Relaxed crystal structures

AuIrO4 (R-3m), relaxed in r2SCAN:
{"group": "R-3m", "cell": {"a": 7.107, "c": 16.078}, "sites": [["Au", "9d", 0.5, 0, 0.5], ["Ir", "9e", 0.5, 0, 0], ["O", "18h", 0.1302, 0.8698, 0.6469], ["O", "18h", 0.1371, 0.8629, 0.2112]]}

AuIrO4 (P2/m), relaxed in r2SCAN:
{"group": "P2/m", "cell": {"a": 5.148, "b": 3.052, "c": 5.105, "beta": 104.82}, "sites": [["Ir", "1a", 0, 0, 0], ["Au", "1h", 0.5, 0.5, 0.5], ["O", "2m", 0.2431, 0, 0.368], ["O", "2n", 0.8121, 0.5, 0.0987]]}

AuIrO4 (P21/c), relaxed in r2SCAN:
{"group": "P2_1/c", "cell": {"a": 5.562, "b": 4.675, "c": 5.233, "beta": 103.42}, "sites": [["Ir", "2a", 0, 0, 0], ["Au", "2d", 0.5, 0, 0.5], ["O", "4e", 0.1086, 0.3277, 0.2191], ["O", "4e", 0.3432, 0.8541, 0.1338]]}

AuIrO4 (P-1), relaxed in r2SCAN:
{"group": "P-1", "cell": {"a": 4.867, "b": 6.13, "c": 5.145, "alpha": 95.96, "beta": 98.03, "gamma": 78.46}, "sites": [["Au", "2i", 0.5078, 0.652, 0.2625], ["Ir", "2i", -0.006, 0.1374, 0.2572], ["O", "2i", 0.2063, 0.3445, 0.4253], ["O", "2i", 0.2349, 0.8871, 0.4512], ["O", "2i", 0.7593, 0.3973, 0.0714], ["O", "2i", 0.7936, 0.9287, 0.0422]]}

AuIrO4 (R-3), relaxed in r2SCAN:
{"group": "R-3", "cell": {"a": 10.724, "c": 6.664}, "sites": [["Ir", "9e", 0.5, 0, 0], ["Au", "9d", 0.5, 0, 0.5], ["O", "18f", 0.1814, 0.0256, 0.8166], ["O", "18f", 0.0429, 0.7825, 0.5874]]}

AuO2 (P21/c), relaxed in r2SCAN:
{"group": "P2_1/c", "cell": {"a": 5.64, "b": 4.611, "c": 5.337, "beta": 103.38}, "sites": [["Au", "2a", 0, 0, 0], ["Au", "2d", 0.5, 0, 0.5], ["O", "4e", 0.1348, 0.3344, 0.2185], ["O", "4e", 0.3521, 0.8559, 0.1386]]}

AuIrO4 (P21/c), relaxed in r2SCAN:
{"group": "P2_1/c", "cell": {"a": 12.164, "b": 4.54, "c": 5.299, "beta": 108.8}, "sites": [["Ir", "4e", 0.1136, 0.008, 0.2448], ["Au", "4e", 0.3511, 0.0064, 1.0653], ["O", "4e", 0.1704, 0.3181, 0.0859], ["O", "4e", 0.049, 0.8298, 0.8858], ["O", "4e", 0.2756, 0.8407, 0.3228], ["O", "4e", 0.4216, 0.1637, 0.8045]]}

AuIrO4 (C2/c), relaxed in r2SCAN:
{"group": "C2/c", "cell": {"a": 22.734, "b": 4.528, "c": 5.447, "beta": 92.06}, "sites": [["Ir", "8f", 0.1931, 0.7606, 0.6498], ["Au", "8f", 0.072, 0.7411, 0.2813], ["O", "8f", 0.1622, 0.0587, 0.436], ["O", "8f", 0.2257, 0.5679, 0.355], ["O", "8f", 0.1099, 0.5985, 0.6067], ["O", "8f", 0.0273, 0.9303, 0.9637]]}

AuIrO4 (C2/c), relaxed in r2SCAN:
{"group": "C2/c", "cell": {"a": 8.161, "b": 7.449, "c": 6.411, "beta": 86.27}, "sites": [["Ir", "4e", 0, 0.498, 0.25], ["Au", "4c", 0.25, 0.25, 0], ["O", "8f", 0.2164, 0.4209, 0.2372], ["O", "8f", 0.0129, 0.6709, 0.479]]}

PtAuO4 (P21/c), relaxed in r2SCAN:
{"group": "P2_1/c", "cell": {"a": 5.649, "b": 4.576, "c": 5.297, "beta": 104.54}, "sites": [["Au", "2a", 0, 0, 0], ["Pt", "2d", 0.5, 0, 0.5], ["O", "4e", 0.1509, 0.1436, 0.3658], ["O", "4e", 0.3738, 0.6735, 0.2745]]}

PtAuO4 (R-3m), relaxed in r2SCAN:
{"group": "R-3m", "cell": {"a": 7.054, "c": 16.131}, "sites": [["Au", "9d", 0.5, 0, 0.5], ["Pt", "9e", 0.5, 0, 0], ["O", "18h", 0.138, 0.862, 0.6383], ["O", "18h", 0.1369, 0.8631, 0.2108]]}

AuIrO4 (R-3m), relaxed in r2SCAN+rVV10:
{"group": "R-3m", "cell": {"a": 7.091, "c": 15.959}, "sites": [["Au", "9d", 0.5, 0, 0.5], ["Ir", "9e", 0.5, 0, 0], ["O", "18h", 0.1306, 0.8694, 0.6463], ["O", "18h", 0.1373, 0.8627, 0.2106]]}

AuIrO4 (P21/c), relaxed in r2SCAN+rVV10:
{"group": "P2_1/c", "cell": {"a": 5.522, "b": 4.661, "c": 5.209, "beta": 103.14}, "sites": [["Au", "2a", 0, 0, 0], ["Ir", "2d", 0.5, 0, 0.5], ["O", "4e", 0.1553, 0.1445, 0.3669], ["O", "4e", 0.391, 0.6689, 0.2845]]}

AuIrO4 (P42/m), relaxed in r2SCAN:
{"group": "P4_2/m", "cell": {"a": 8.109, "c": 5.554}, "sites": [["Ir", "4i", 0, 0.5, 0.2727], ["Au", "4j", 0.1245, 0.136, 0], ["O", "8k", 0.2543, 0.0103, 0.2457], ["O", "4j", 0.502, 0.1817, 0], ["O", "4j", 0.8524, 0.5126, 0]]}

AuIrO4 (C2/m), relaxed in r2SCAN:
{"group": "C2/m", "cell": {"a": 11.426, "b": 7.129, "c": 17.974, "beta": 105.71}, "sites": [["Au", "2a", 0, 0, 0], ["Au", "4f", 0.25, 0.25, 0.5], ["Au", "4i", 0.388, 0, 0.6664], ["Au", "8j", 0.0337, 0.2499, 0.8326], ["Ir", "2d", 0, 0.5, 0.5], ["Ir", "4e", 0.25, 0.25, 0], ["Ir", "4i", 0.2824, 0, 0.8343], ["Ir", "8j", 0.1396, 0.2505, 0.6673], ["O", "4i", 0.0912, 0, 0.6522], ["O", "4i", 0.103, 0, 0.8128], ["O", "4i", 0.27, 0, 0.0418], ["O", "4i", 0.3111, 0, 0.3162], ["O", "4i", 0.32, 0, 0.481], ["O", "4i", 0.4636, 0, 0.853], ["O", "8j", 0.0053, 0.2949, 0.7187], ["O", "8j", 0.0127, 0.308, 0.575], ["O", "8j", 0.0734, 0.2051, 0.9484], ["O", "8j", 0.2048, 0.3137, 0.0885], ["O", "8j", 0.2294, 0.2959, 0.386], ["O", "8j", 0.2307, 0.3085, 0.2395]]}

AuIrO4 (C2/m), relaxed in r2SCAN+rVV10:
{"group": "C2/m", "cell": {"a": 11.346, "b": 7.114, "c": 17.936, "beta": 105.83}, "sites": [["Au", "2a", 0, 0, 0], ["Au", "4f", 0.25, 0.25, 0.5], ["Au", "4i", 0.3881, 0, 0.6663], ["Au", "8j", 0.0337, 0.2496, 0.8325], ["Ir", "2d", 0, 0.5, 0.5], ["Ir", "4e", 0.25, 0.25, 0], ["Ir", "4i", 0.2832, 0, 0.8344], ["Ir", "8j", 0.1397, 0.2505, 0.6673], ["O", "4i", 0.0903, 0, 0.652], ["O", "4i", 0.1025, 0, 0.8122], ["O", "4i", 0.2708, 0, 0.0424], ["O", "4i", 0.31, 0, 0.3159], ["O", "4i", 0.3189, 0, 0.4799], ["O", "4i", 0.4652, 0, 0.8538], ["O", "8j", 0.0051, 0.2944, 0.7187], ["O", "8j", 0.0113, 0.3076, 0.575], ["O", "8j", 0.0726, 0.2052, 0.9481], ["O", "8j", 0.2039, 0.3133, 0.0884], ["O", "8j", 0.229, 0.2956, 0.386], ["O", "8j", 0.2293, 0.3081, 0.2395]]}
